Relaxed crystal structures

Bi4O5Se (P2/c), relaxed in r2SCAN+D4:
{"group": "P2/c", "cell": {"a": 11.577, "b": 5.528, "c": 5.581, "beta": 97.38}, "sites": [["Bi", "4g", 0.1217, 0.2784, 0.0842], ["Bi", "4g", 0.3439, 0.2261, 0.6637], ["O", "2e", 0, 0.616, 0.25], ["O", "4g", 0.2297, 0.4832, 0.4131], ["O", "4g", 0.2374, 0.9829, 0.407], ["Se", "2f", 0.5, 0.2384, 0.25]]}

Bi3O4I (C2/c), relaxed in r2SCAN+D4:
{"group": "C2/c", "cell": {"a": 20.917, "b": 5.788, "c": 5.77, "beta": 107.91}, "sites": [["Bi", "4e", 0, 0.2995, 0.25], ["Bi", "8f", 0.1347, 0.2039, 0.8523], ["O", "8f", 0.0607, 0.4323, 0.6431], ["O", "8f", 0.0855, 0.9616, 0.5771], ["I", "4d", 0.25, 0.25, 0.5]]}

Bi6O7Se2 (C2), relaxed in r2SCAN+D4:
{"group": "C2", "cell": {"a": 16.544, "b": 5.647, "c": 6.529, "beta": 112.99}, "sites": [["Bi", "4c", 0.044, 0, 0.3159], ["Bi", "4c", 0.1154, 0.5227, 0.0297], ["Bi", "4c", 0.2258, 0.5407, 0.6486], ["O", "2a", 0, 0.324, 0], ["O", "2a", 0, 0.7966, 0], ["O", "2b", 0, 0.7327, 0.5], ["O", "4c", 0.164, 0.8023, 0.3371], ["O", "4c", 0.1726, 0.3167, 0.3366], ["Se", "4c", 0.1633, 0.0894, 0.8335]]}
